Relaxed crystal structures

FeO2 (I-42d), relaxed in HSE06:
{"group": "I-42d", "cell": {"a": 5.761, "c": 5.525}, "sites": [["Fe", "4a", 0, 0, 0], ["O", "8d", 0.1268, 0.25, 0.125]]}

Fe4O5 (C2/m), relaxed in r2SCAN+U:
{"group": "C2/m", "cell": {"a": 10.306, "b": 3.728, "c": 7.384, "beta": 134.07}, "sites": [["Fe", "4i", 0.0865, 0, 0.8071], ["Fe", "4i", 0.2433, 0, 0.3274], ["O", "2a", 0, 0, 0], ["O", "4i", 0.188, 0, 0.5511], ["O", "4i", 0.3616, 0, 0.2057]]}
